Relaxed structures from a DFT study of Ti on S's site in free-standing monolayer 1T-SnS2

They can include metastable forms and reference structures, such as a clean host or a free molecule. Learned potentials proposed many of the starting structures, and made any amorphous part.

A slab (S71Sn36Ti), relaxed in HSE06:
108
Lattice="21.9573 0 0 -10.9787 19.0156 0 0 0 19" pbc="T T F"
S 1.984 0.829 7.686
S -0.12 4.473 7.686
S 3.791 4.302 7.97
S 5.493 1.066 8.199
S 7.356 4.236 8.209
S 1.84 7.392 8.199
S 5.517 7.422 8.208
S -1.915 7.461 8.151
S -3.666 10.583 8.228
S 0.01 10.587 8.237
S -5.476 13.718 8.228
S -7.305 16.795 8.151
S -3.635 16.899 8.238
S 20.054 1.015 8.306
S 9.157 1.058 8.294
S 10.995 4.216 8.31
S 9.161 7.402 8.264
S 12.807 7.383 8.292
S 16.448 7.373 8.274
S 3.665 10.57 8.293
S 7.319 10.583 8.309
S 10.967 10.569 8.292
S 14.625 10.557 8.253
S -1.812 13.744 8.262
S 1.853 13.748 8.311
S 12.78 13.727 8.274
S 0.024 16.915 8.312
S 12.82 1.057 8.353
S 16.467 1.061 8.392
S 14.672 4.208 8.354
S 18.394 4.164 8.415
S 5.496 13.743 8.353
S 9.151 13.772 8.354
S 3.676 16.912 8.366
S 7.323 16.899 8.392
S 10.973 17.017 8.414
Sn 1.694 3.091 8.509
Sn -0.108 6.318 9.477
Sn -7.391 18.932 9.476
Sn 5.501 3.173 9.555
Sn 3.669 6.347 9.555
Sn 9.153 3.162 9.733
Sn 7.328 6.344 9.666
Sn 10.982 6.336 9.736
Sn 18.285 6.345 9.722
Sn -5.49 9.515 9.694
Sn -1.84 9.516 9.667
Sn 1.813 9.517 9.703
Sn 5.485 9.514 9.733
Sn 9.149 9.511 9.736
Sn 12.805 9.506 9.728
Sn -7.313 12.673 9.695
Sn -3.659 12.677 9.691
Sn 0.004 12.683 9.719
Sn -5.487 15.833 9.668
Sn -1.822 15.847 9.72
Sn 12.807 15.833 9.722
Sn -3.66 18.996 9.703
Sn 10.988 -0.001 9.776
Sn 14.659 0.008 9.83
Sn 18.334 0.021 9.829
Sn 12.829 3.168 9.791
Sn 16.522 3.166 9.842
Sn 14.641 6.333 9.762
Sn 3.664 12.686 9.776
Sn 7.328 12.695 9.79
Sn 10.975 12.683 9.762
Sn 1.844 15.854 9.783
Sn 5.507 15.86 9.83
Sn 9.173 15.895 9.843
Sn 0.017 0.16 9.877
Sn -1.684 3.105 9.878
S 3.366 2.071 11.007
S 1.645 5.045 11.007
S 5.367 5.212 11.042
S 7.219 2.137 11.121
Ti 1.206 2.806 11.092
S -1.803 5.511 11.149
S 0.01 8.394 11.053
S 3.63 8.352 11.121
S -3.673 8.497 11.135
S -5.486 11.623 11.144
S -1.827 11.612 11.143
S -7.287 14.756 11.135
S -3.665 14.796 11.143
S -8.937 17.869 11.148
S -5.534 17.997 11.053
S 10.942 2.121 11.219
S 9.093 5.279 11.163
S 12.785 5.294 11.215
S 16.471 5.318 11.231
S 7.289 8.404 11.163
S 10.962 8.442 11.184
S 14.636 8.466 11.173
S 1.824 11.602 11.184
S 5.478 11.585 11.218
S 9.148 11.594 11.215
S 12.82 11.612 11.173
S -0.009 14.784 11.191
S 3.655 14.779 11.247
S 11.011 14.775 11.231
S -1.849 17.963 11.185
S 1.818 17.961 11.247
S 14.63 2.131 11.271
S 18.317 2.11 11.314
S 7.331 14.774 11.271
S 5.498 17.964 11.279
S 9.157 17.977 11.313

A slab (S71Sn36Ti, net moment 2 μB), relaxed in HSE06:
108
Lattice="21.9573 0 0 -10.9787 19.0156 0 0 0 19" pbc="T T F"
S 19.899 1.079 7.723
S 2.131 1.04 7.768
S 10.983 16.734 7.984
S 16.398 1.083 8.13
S 5.586 1.092 8.199
S 9.172 1.06 8.238
S 12.795 1.062 8.215
S 0.028 4.291 8.188
S 14.604 4.255 8.211
S 18.257 4.261 8.172
S 9.138 13.722 8.23
S 12.815 13.724 8.228
S -7.299 16.887 8.217
S -3.631 16.889 8.227
S 0.012 16.893 8.236
S 3.656 16.886 8.215
S 7.323 16.887 8.183
S 7.291 4.24 8.299
S 10.959 4.24 8.251
S -1.831 7.405 8.281
S 1.84 7.376 8.334
S 5.45 7.354 8.346
S 9.123 7.397 8.29
S 12.79 7.409 8.258
S 16.461 7.408 8.26
S 0.011 10.549 8.292
S 3.656 10.545 8.308
S -3.659 10.562 8.278
S 7.299 10.551 8.291
S 10.965 10.56 8.256
S 14.635 10.571 8.267
S -5.482 13.728 8.258
S -1.818 13.715 8.26
S 1.838 13.713 8.267
S 5.487 13.725 8.264
S 3.538 4.14 8.451
Sn 0.043 0.111 8.593
Sn 18.268 0.045 9.491
Sn 3.717 0.059 9.546
Sn 20.123 3.171 9.466
Sn 14.625 0.002 9.642
Sn 16.438 3.187 9.618
Sn -9.137 15.862 9.628
Sn 9.159 15.868 9.62
Sn 10.984 -0.001 9.683
Sn 9.149 3.168 9.71
Sn 12.797 3.175 9.678
Sn -3.658 6.344 9.706
Sn -0.007 6.302 9.742
Sn 10.965 6.347 9.717
Sn 14.627 6.351 9.695
Sn -5.493 9.513 9.723
Sn -1.829 9.498 9.737
Sn 9.137 9.509 9.728
Sn 12.801 9.517 9.711
Sn -7.316 12.687 9.709
Sn -3.652 12.673 9.716
Sn 0.004 12.663 9.724
Sn 3.657 12.666 9.733
Sn 7.313 12.68 9.715
Sn 10.977 12.68 9.674
Sn -5.462 15.847 9.692
Sn -1.818 15.839 9.688
Sn 1.831 15.84 9.689
Sn 5.479 15.852 9.684
Sn -3.633 19.012 9.684
Sn 5.49 3.159 9.766
Sn 3.617 6.279 9.833
Sn 7.301 6.333 9.769
Sn 1.822 9.483 9.769
Sn 5.472 9.486 9.763
Sn 1.679 3.022 9.928
S 18.294 2.069 11.002
S 5.523 18.002 11.049
S 9.158 18.091 11.024
S 11.003 2.109 11.142
S 14.651 2.118 11.096
S -1.859 5.216 11.12
S 12.809 5.283 11.144
S 16.46 5.26 11.121
S 12.793 11.65 11.15
S -7.343 14.826 11.129
S 7.351 14.848 11.119
S 10.982 14.872 11.079
S -5.488 17.955 11.084
S -1.811 17.951 11.137
S 1.848 17.965 11.123
S -9.143 18.071 11.051
Ti 0.026 0.548 11.217
S 3.824 1.96 11.203
S 7.375 2.095 11.163
S 5.501 5.261 11.246
S 9.162 5.279 11.18
S -3.68 8.443 11.177
S -0.027 8.437 11.197
S 3.654 8.45 11.233
S 7.326 8.464 11.205
S 10.978 8.467 11.169
S 14.625 8.457 11.162
S -5.5 11.634 11.168
S -1.834 11.62 11.177
S 1.828 11.624 11.192
S 5.498 11.641 11.186
S 9.161 11.656 11.157
S -3.649 14.787 11.152
S 0.008 14.793 11.152
S 3.668 14.806 11.153
S 1.764 5.293 11.277

A slab (S71Sn36Ti), relaxed in HSE06:
108
Lattice="21.9573 0 0 -10.9787 19.0156 0 0 0 19" pbc="T T F"
S 19.912 1.065 7.737
S 2.126 1.031 7.76
S 10.986 16.72 7.985
S 16.405 1.083 8.126
S 5.584 1.088 8.185
S 9.172 1.058 8.223
S 12.798 1.06 8.202
S 10.962 4.241 8.236
S 0.036 4.315 8.168
S 14.611 4.257 8.205
S 18.259 4.268 8.171
S 9.142 13.717 8.232
S 12.819 13.713 8.231
S -7.302 16.883 8.22
S -3.634 16.887 8.225
S 0.012 16.892 8.23
S 3.659 16.885 8.209
S 7.328 16.888 8.186
S 7.293 4.241 8.279
S -1.834 7.418 8.278
S 1.843 7.389 8.323
S 5.451 7.36 8.332
S 9.126 7.399 8.279
S 12.795 7.411 8.256
S 16.462 7.413 8.263
S -3.659 10.568 8.285
S 0.01 10.557 8.293
S 3.659 10.551 8.304
S 7.302 10.551 8.288
S 10.97 10.559 8.258
S 14.637 10.571 8.275
S -5.482 13.727 8.266
S -1.82 13.716 8.264
S 1.839 13.715 8.265
S 5.491 13.725 8.261
S 3.536 4.144 8.43
Sn 0.053 0.092 8.596
Sn 18.272 0.047 9.495
Sn 3.717 0.061 9.539
Sn -1.826 3.195 9.467
Sn 14.629 0.003 9.632
Sn 16.443 3.186 9.617
Sn -9.135 15.846 9.624
Sn 9.159 15.859 9.624
Sn 7.346 -0.002 9.672
Sn 10.986 0.001 9.67
Sn 5.486 3.163 9.742
Sn 9.149 3.167 9.692
Sn 12.799 3.175 9.663
Sn -0.005 6.313 9.729
Sn 10.967 6.345 9.707
Sn -3.657 6.352 9.706
Sn 14.63 6.35 9.694
Sn -5.491 9.514 9.73
Sn -1.827 9.504 9.741
Sn 9.139 9.506 9.724
Sn 12.803 9.513 9.716
Sn -7.313 12.683 9.719
Sn -3.65 12.675 9.725
Sn 0.006 12.668 9.726
Sn 3.659 12.669 9.731
Sn 7.314 12.677 9.715
Sn 10.978 12.673 9.68
Sn -5.461 15.848 9.696
Sn -1.817 15.841 9.687
Sn 1.834 15.842 9.684
Sn 5.481 15.851 9.68
Sn 3.617 6.282 9.815
Sn 7.301 6.332 9.751
Sn 1.825 9.489 9.765
Sn 5.473 9.487 9.758
Sn 1.67 3.032 9.906
S 18.287 2.062 11.006
S 5.523 17.999 11.046
S 9.158 18.071 11.037
S 7.37 2.099 11.144
S 11.002 2.111 11.126
S 14.649 2.118 11.086
S -1.855 5.241 11.121
S 12.808 5.279 11.135
S 16.462 5.26 11.119
S -7.343 14.825 11.134
S 3.669 14.808 11.15
S 7.35 14.842 11.12
S 10.986 14.865 11.082
S -5.487 17.961 11.079
S -1.81 17.957 11.128
S 1.849 17.968 11.114
S -9.134 18.061 11.051
Ti 0.033 0.51 11.224
S 3.816 1.967 11.185
S 5.501 5.26 11.226
S 9.16 5.277 11.164
S -3.678 8.448 11.181
S -0.021 8.442 11.194
S 3.658 8.449 11.225
S 7.326 8.458 11.196
S 10.977 8.46 11.166
S 14.626 8.453 11.166
S -5.498 11.635 11.179
S -1.831 11.625 11.183
S 1.832 11.627 11.191
S 5.499 11.639 11.185
S 12.794 11.646 11.157
S 9.16 11.65 11.159
S -3.646 14.793 11.157
S 0.01 14.798 11.151
S 1.768 5.298 11.263

A slab (S71Sn36Ti, charge -1, net moment 1 μB), relaxed in r2SCAN+rVV10:
108
Lattice="21.931 0 0 -10.9655 18.9928 0 0 0 19" pbc="T T F"
S 2.127 1.033 7.691
S 19.806 1.035 7.694
S 10.966 16.712 7.972
S 5.589 1.089 8.179
S 16.343 1.088 8.179
S -7.274 16.856 8.201
S -3.624 16.861 8.246
S 3.625 16.861 8.246
S 7.275 16.856 8.202
S 9.162 1.052 8.251
S 12.769 1.052 8.251
S 7.309 4.247 8.291
S 10.966 4.239 8.278
S 14.622 4.247 8.29
S 0 4.295 8.255
S 9.132 7.4 8.312
S 12.799 7.4 8.312
S -3.65 10.536 8.34
S 0 10.528 8.342
S 3.65 10.536 8.341
S 7.298 10.549 8.321
S 14.633 10.549 8.321
S 10.966 10.557 8.294
S -5.47 13.7 8.295
S -1.822 13.687 8.303
S 1.823 13.687 8.303
S 5.471 13.701 8.295
S 9.125 13.707 8.255
S 12.806 13.707 8.255
S 0 16.863 8.27
S 3.576 4.165 8.397
S 18.355 4.165 8.397
S -1.835 7.377 8.365
S 1.836 7.377 8.366
S 5.459 7.364 8.352
S 16.473 7.364 8.352
Sn 0.001 0.147 8.53
Sn 3.69 0.07 9.523
Sn 18.242 0.071 9.525
Sn -9.139 15.879 9.635
Sn 9.14 15.879 9.635
Sn 7.325 -0.001 9.704
Sn 14.607 -0.001 9.704
Sn 5.488 3.161 9.75
Sn 9.144 3.164 9.733
Sn 12.788 3.163 9.733
Sn 16.444 3.161 9.75
Sn 10.966 12.688 9.721
Sn -5.465 15.837 9.723
Sn -1.823 15.817 9.738
Sn 1.824 15.817 9.738
Sn 5.466 15.837 9.723
Sn 0 18.99 9.727
Sn -1.693 3.026 9.839
Sn 1.693 3.026 9.838
Sn -3.621 6.273 9.842
Sn 0 6.263 9.809
Sn 3.622 6.273 9.842
Sn 7.303 6.331 9.787
Sn 10.966 6.342 9.764
Sn 14.629 6.331 9.787
Sn -5.472 9.481 9.803
Sn -1.823 9.463 9.821
Sn 1.824 9.463 9.822
Sn 5.473 9.481 9.803
Sn 9.136 9.51 9.771
Sn 12.795 9.51 9.771
Sn 0 12.639 9.782
Sn -7.307 12.681 9.763
Sn -3.65 12.65 9.782
Sn 3.651 12.651 9.782
Sn 7.308 12.682 9.763
S -9.196 18.139 11.016
S 9.196 18.14 11.018
Ti 0 0.697 11.137
S 10.966 14.882 11.12
S -5.5 17.949 11.11
S 5.501 17.949 11.111
S 3.832 1.976 11.193
S 18.099 1.977 11.194
S 7.357 2.104 11.185
S 10.966 2.107 11.197
S 14.574 2.104 11.185
S 9.151 5.275 11.223
S 12.781 5.275 11.223
S 10.966 8.462 11.235
S -5.498 11.626 11.248
S 5.499 11.627 11.248
S 9.156 11.651 11.218
S 12.775 11.651 11.218
S -7.345 14.835 11.175
S -3.655 14.776 11.214
S 0 14.772 11.219
S 3.655 14.777 11.215
S 7.346 14.835 11.175
S -1.826 17.935 11.19
S 1.827 17.935 11.19
S -1.812 5.253 11.309
S 1.812 5.252 11.308
S 5.509 5.255 11.263
S 16.423 5.255 11.263
S -3.67 8.431 11.285
S 0 8.418 11.278
S 3.671 8.431 11.285
S 7.328 8.454 11.254
S 14.604 8.454 11.254
S -1.83 11.604 11.259
S 1.831 11.604 11.26

A slab (S71Sn36Ti, charge -1, net moment 3 μB), relaxed in r2SCAN+rVV10:
108
Lattice="21.931 0 0 -10.9655 18.9928 0 0 0 19" pbc="T T F"
S 2.056 1.107 7.699
S 19.804 1.077 7.767
S 10.959 16.701 7.991
S 5.56 1.082 8.131
S 9.153 1.061 8.219
S 12.778 1.059 8.246
S 16.355 1.088 8.212
S 7.342 4.249 8.217
S -0.035 4.297 8.162
S 3.694 4.266 8.17
S 9.124 13.708 8.247
S 12.809 13.704 8.245
S -7.299 16.835 8.167
S 7.281 16.842 8.212
S -3.642 16.863 8.211
S -0.006 16.868 8.241
S 3.627 16.87 8.237
S 10.985 4.237 8.26
S 14.647 4.235 8.304
S -1.842 7.379 8.329
S 1.83 7.406 8.279
S 5.487 7.406 8.268
S 9.157 7.406 8.273
S 12.816 7.393 8.304
S 16.486 7.353 8.35
S -3.65 10.53 8.312
S -0.008 10.541 8.297
S 3.655 10.548 8.29
S 10.977 10.547 8.278
S 14.639 10.538 8.305
S 7.314 10.559 8.286
S -5.477 13.703 8.264
S -1.826 13.696 8.27
S 1.816 13.7 8.27
S 5.474 13.709 8.272
S 18.393 4.149 8.442
Sn -0.04 0.128 8.611
Sn 3.67 0.035 9.506
Sn 1.814 3.154 9.466
Sn 18.242 0.052 9.572
Sn 5.498 3.176 9.634
Sn -9.145 15.86 9.646
Sn 7.317 0 9.658
Sn 10.961 0 9.704
Sn 9.145 3.169 9.697
Sn 12.797 3.163 9.732
Sn 0.003 6.289 9.746
Sn 3.647 6.329 9.721
Sn 7.317 6.341 9.72
Sn 10.977 6.339 9.744
Sn 9.145 9.509 9.746
Sn -7.304 12.67 9.742
Sn -0.003 12.65 9.746
Sn 3.651 12.66 9.746
Sn 7.309 12.677 9.744
Sn 10.968 12.678 9.714
Sn -5.475 15.835 9.693
Sn -1.83 15.823 9.706
Sn 1.82 15.823 9.714
Sn 5.463 15.833 9.717
Sn 9.13 15.857 9.655
Sn 3.64 18.99 9.711
Sn 16.464 3.156 9.779
Sn -3.611 6.269 9.845
Sn 14.641 6.325 9.792
Sn -5.465 9.476 9.787
Sn -1.82 9.471 9.787
Sn 1.826 9.485 9.758
Sn 5.485 9.5 9.752
Sn 12.803 9.503 9.761
Sn -3.653 12.653 9.751
Sn -1.654 3.004 9.933
S 3.65 2.086 11.036
S 7.295 2.116 11.127
S 1.85 5.21 11.144
S 10.963 14.857 11.13
S 5.472 17.932 11.131
S -9.116 18.037 11.105
S -5.497 17.971 11.083
S 9.112 18.023 11.129
Ti -0.011 0.495 11.232
S 18.131 1.986 11.238
S 10.942 2.112 11.178
S 14.573 2.099 11.199
S 5.486 5.25 11.155
S 9.138 5.272 11.183
S 12.777 5.271 11.22
S 0.025 8.428 11.227
S 3.671 8.428 11.214
S 7.322 8.445 11.208
S 10.966 8.452 11.217
S 14.614 8.455 11.248
S -5.491 11.621 11.226
S -1.824 11.609 11.227
S 1.829 11.605 11.217
S 5.494 11.614 11.217
S 9.151 11.63 11.203
S 12.786 11.636 11.207
S -7.326 14.82 11.157
S -3.662 14.793 11.183
S -0.008 14.778 11.189
S 3.644 14.776 11.195
S 7.327 14.805 11.175
S -1.847 17.945 11.156
S 1.813 17.933 11.177
S -1.767 5.293 11.301
S 16.438 5.256 11.28
S -3.65 8.438 11.267

A slab (S71Sn36Ti, charge -1, net moment 1 μB), relaxed in HSE06:
108
Lattice="21.9573 0 0 -10.9787 19.0156 0 0 0 19" pbc="T T F"
S 2.127 1.008 7.682
S 19.83 1.008 7.682
S 10.979 16.723 7.995
S 5.588 1.093 8.172
S 9.169 1.056 8.225
S 12.789 1.055 8.226
S 16.369 1.093 8.172
S -7.298 16.876 8.216
S -3.635 16.877 8.233
S 0 16.879 8.248
S 3.636 16.877 8.234
S 7.298 16.876 8.217
S 10.979 4.25 8.263
S 0 4.33 8.29
S 7.309 4.256 8.29
S 14.649 4.256 8.29
S 9.14 7.413 8.319
S 12.817 7.413 8.319
S 7.307 10.563 8.34
S 10.979 10.569 8.309
S 14.65 10.563 8.339
S -5.483 13.717 8.306
S -1.827 13.699 8.305
S 1.828 13.699 8.305
S 5.483 13.717 8.307
S 9.139 13.726 8.276
S 12.818 13.726 8.275
S 3.572 4.173 8.426
S 18.385 4.173 8.426
S -1.839 7.397 8.397
S 1.839 7.398 8.397
S 5.461 7.378 8.373
S 16.496 7.377 8.372
S 0 10.541 8.365
S -3.656 10.551 8.361
S 3.657 10.551 8.362
Sn 0 0.142 8.519
Sn 3.683 0.079 9.508
Sn 18.274 0.079 9.508
Sn -9.153 15.903 9.646
Sn 9.153 15.904 9.646
Sn 7.331 -0.001 9.669
Sn 10.979 -0.001 9.68
Sn 14.626 -0.001 9.67
Sn 5.497 3.161 9.744
Sn 9.155 3.167 9.698
Sn 12.802 3.167 9.699
Sn 16.46 3.161 9.744
Sn 10.979 6.349 9.747
Sn 10.979 12.702 9.722
Sn -1.827 15.839 9.707
Sn 1.827 15.838 9.708
Sn -5.474 15.858 9.71
Sn 5.474 15.858 9.711
Sn 0 6.286 9.83
Sn 7.311 6.339 9.781
Sn 14.646 6.339 9.781
Sn -5.481 9.496 9.809
Sn -1.828 9.482 9.834
Sn 1.828 9.483 9.834
Sn 5.481 9.496 9.809
Sn 9.147 9.52 9.77
Sn 12.81 9.52 9.77
Sn -7.32 12.698 9.765
Sn -3.657 12.669 9.778
Sn 0 12.659 9.775
Sn 3.657 12.669 9.779
Sn 7.32 12.698 9.765
Sn -1.699 3.057 9.863
Sn 1.699 3.057 9.863
Sn -3.627 6.289 9.856
Sn 3.627 6.289 9.856
S -9.174 18.14 11.015
S 9.174 18.14 11.016
Ti 0 0.684 11.121
S 7.381 2.101 11.143
S 10.979 2.107 11.141
S 14.577 2.101 11.144
S 10.979 14.899 11.109
S -5.501 17.973 11.069
S -1.825 17.96 11.135
S 1.825 17.96 11.135
S 5.502 17.973 11.07
S 3.865 1.959 11.179
S 18.092 1.959 11.179
S 5.521 5.259 11.246
S 9.165 5.275 11.186
S 12.792 5.275 11.187
S 16.436 5.26 11.246
S 7.34 8.462 11.238
S 10.979 8.467 11.213
S 14.618 8.463 11.237
S -5.506 11.647 11.233
S -1.833 11.63 11.245
S 1.833 11.63 11.246
S 5.506 11.647 11.234
S 9.168 11.663 11.204
S 12.79 11.663 11.204
S -3.656 14.802 11.183
S 0 14.8 11.179
S 3.656 14.802 11.183
S -7.356 14.856 11.157
S 7.356 14.856 11.158
S -1.819 5.282 11.318
S 1.819 5.282 11.318
S 0 8.444 11.28
S -3.681 8.452 11.281
S 3.681 8.452 11.282

A slab (S71Sn36Ti, charge -2, net moment 2 μB), relaxed in r2SCAN+rVV10:
108
Lattice="21.931 0 0 -10.9655 18.9928 0 0 0 19" pbc="T T F"
S 2.129 1.045 7.663
S 19.803 1.041 7.658
S 10.966 16.702 7.986
S 5.592 1.103 8.171
S 9.156 1.063 8.23
S 12.776 1.062 8.231
S 16.34 1.103 8.171
S -7.275 16.837 8.193
S 7.276 16.835 8.192
S -3.625 16.861 8.229
S 0.001 16.856 8.249
S 3.626 16.861 8.23
S 0 4.316 8.277
S 7.303 4.254 8.293
S 10.966 4.251 8.272
S 14.629 4.254 8.293
S 9.133 7.413 8.326
S 12.799 7.413 8.326
S 7.297 10.551 8.343
S 10.966 10.555 8.315
S 14.635 10.551 8.342
S -5.473 13.702 8.3
S -1.818 13.685 8.303
S 1.819 13.685 8.303
S 5.474 13.701 8.3
S 9.119 13.716 8.272
S 12.813 13.716 8.272
S 3.568 4.175 8.42
S 18.364 4.175 8.421
S -1.835 7.389 8.395
S 1.837 7.39 8.395
S 5.45 7.374 8.375
S 16.482 7.374 8.374
S -3.648 10.53 8.361
S 0.001 10.527 8.365
S 3.649 10.53 8.361
Sn -0.001 0.171 8.516
Sn 3.675 0.076 9.51
Sn 18.258 0.076 9.507
Sn 7.32 0.002 9.687
Sn 10.966 0.001 9.702
Sn 14.613 0.002 9.687
Sn 9.143 3.167 9.721
Sn 12.789 3.167 9.721
Sn 10.966 12.703 9.741
Sn -5.47 15.844 9.717
Sn -1.826 15.822 9.723
Sn 1.827 15.822 9.723
Sn 5.471 15.844 9.717
Sn -9.142 15.899 9.65
Sn 9.143 15.899 9.651
Sn 5.483 3.161 9.757
Sn 16.449 3.162 9.757
Sn 0.002 6.267 9.84
Sn 7.301 6.335 9.802
Sn 10.966 6.347 9.771
Sn 14.631 6.335 9.802
Sn -5.473 9.487 9.827
Sn -1.824 9.469 9.85
Sn 1.825 9.469 9.85
Sn 5.474 9.487 9.827
Sn 9.138 9.518 9.793
Sn 12.795 9.518 9.793
Sn 0.001 12.645 9.791
Sn -7.311 12.691 9.779
Sn -3.653 12.657 9.792
Sn 3.654 12.657 9.792
Sn 7.312 12.691 9.779
Sn -1.683 3.029 9.873
Sn 1.682 3.027 9.87
Sn -3.619 6.275 9.869
Sn 3.62 6.275 9.87
Ti 0.001 0.652 11.115
S 10.966 14.898 11.141
S -5.484 17.951 11.1
S 5.486 17.951 11.1
S -9.147 18.113 11.068
S 9.149 18.114 11.066
S 3.847 1.979 11.206
S 18.084 1.977 11.205
S 7.366 2.105 11.176
S 10.966 2.113 11.179
S 14.565 2.105 11.176
S 9.158 5.269 11.226
S 12.774 5.269 11.226
S 9.152 11.65 11.241
S 12.78 11.65 11.24
S -7.339 14.843 11.184
S -3.651 14.794 11.212
S 0 14.785 11.211
S 3.652 14.794 11.212
S 7.34 14.842 11.184
S -1.828 17.94 11.17
S 1.829 17.94 11.17
S -1.817 5.263 11.341
S 1.819 5.264 11.342
S 5.512 5.251 11.281
S 16.421 5.251 11.281
S -3.673 8.439 11.313
S 0.001 8.431 11.31
S 3.674 8.439 11.313
S 7.331 8.461 11.275
S 10.966 8.461 11.252
S 14.601 8.461 11.275
S -5.502 11.631 11.266
S -1.826 11.614 11.277
S 1.827 11.613 11.277
S 5.504 11.63 11.267

A slab (S71Sn36Ti, charge -2, net moment 2 μB), relaxed in r2SCAN+rVV10:
108
Lattice="21.931 0 0 -10.9655 18.9928 0 0 0 19" pbc="T T F"
S 2.026 0.942 7.659
S 19.918 1.03 8.067
S 5.577 1.108 8.111
S -0.07 4.393 8.067
S -7.308 16.775 8.112
S 9.17 1.07 8.208
S 3.697 4.255 8.196
S 7.33 4.262 8.246
S -0.014 10.562 8.249
S -5.479 13.682 8.208
S -1.83 13.694 8.212
S 1.829 13.716 8.237
S 12.768 13.681 8.246
S 10.958 16.831 8.196
S -3.636 16.872 8.151
S 0.019 16.896 8.212
S 3.639 16.89 8.249
S 12.797 1.062 8.262
S 16.412 1.079 8.302
S 10.974 4.242 8.274
S 14.66 4.229 8.343
S 16.461 7.349 8.344
S -1.866 7.405 8.303
S 1.831 7.423 8.258
S 5.47 7.389 8.291
S 9.134 7.386 8.287
S 12.804 7.38 8.31
S -3.659 10.545 8.262
S 14.607 10.534 8.274
S 3.664 10.565 8.268
S 7.296 10.56 8.289
S 10.964 10.556 8.287
S 5.476 13.703 8.268
S 9.13 13.727 8.291
S 7.28 16.862 8.257
S 18.368 4.168 8.497
Sn -0.064 0.121 9.245
Sn 1.692 3.159 9.243
Sn -7.263 18.966 9.294
Sn -5.464 15.811 9.631
Sn -3.631 18.986 9.63
Sn 10.97 0.004 9.695
Sn 14.62 0.004 9.745
Sn 18.275 0.013 9.725
Sn 5.492 3.189 9.693
Sn 9.139 3.171 9.711
Sn -0.011 6.325 9.726
Sn 7.298 6.342 9.746
Sn -1.83 9.495 9.746
Sn 1.82 9.503 9.727
Sn -3.656 12.656 9.695
Sn -0.003 12.663 9.696
Sn 3.65 12.665 9.725
Sn 10.951 12.668 9.746
Sn 14.617 12.659 9.711
Sn -1.826 15.826 9.652
Sn 1.825 15.83 9.695
Sn 5.473 15.831 9.726
Sn 12.778 15.808 9.693
Sn 12.796 3.167 9.756
Sn 3.605 6.331 9.753
Sn 10.963 6.337 9.758
Sn 14.632 6.325 9.808
Sn -5.482 9.493 9.756
Sn 5.471 9.498 9.752
Sn 9.132 9.501 9.757
Sn 12.787 9.496 9.759
Sn 7.303 12.672 9.752
Sn 9.113 15.871 9.752
Sn 16.475 3.153 9.854
Sn -3.631 6.314 9.855
Sn -1.697 3.09 10.043
S -5.522 17.961 10.975
Ti 1.712 1.123 11.146
S 7.326 2.083 11.141
S 1.797 5.265 11.128
S -7.279 14.773 11.141
S -3.664 14.779 11.13
S -0.007 14.777 11.149
S -1.837 17.942 11.13
S 9.132 17.97 11.127
S 10.935 2.097 11.185
S 14.563 2.095 11.245
S 5.469 5.28 11.198
S 9.125 5.273 11.203
S 12.77 5.283 11.239
S 7.299 8.435 11.223
S 10.966 8.441 11.23
S -3.671 8.499 11.245
S 0.007 8.477 11.192
S 3.658 8.451 11.213
S 14.603 8.459 11.24
S -5.486 11.64 11.185
S -1.834 11.634 11.178
S 1.82 11.633 11.184
S 5.472 11.613 11.211
S 9.138 11.621 11.223
S 12.789 11.62 11.203
S 3.629 14.767 11.183
S 7.304 14.766 11.212
S 10.955 14.783 11.198
S 1.801 17.93 11.178
S 5.456 17.914 11.192
S 3.841 1.927 11.315
S 18.123 1.985 11.34
S 16.424 5.29 11.311
S -1.796 5.47 11.341
S -8.886 17.87 11.315
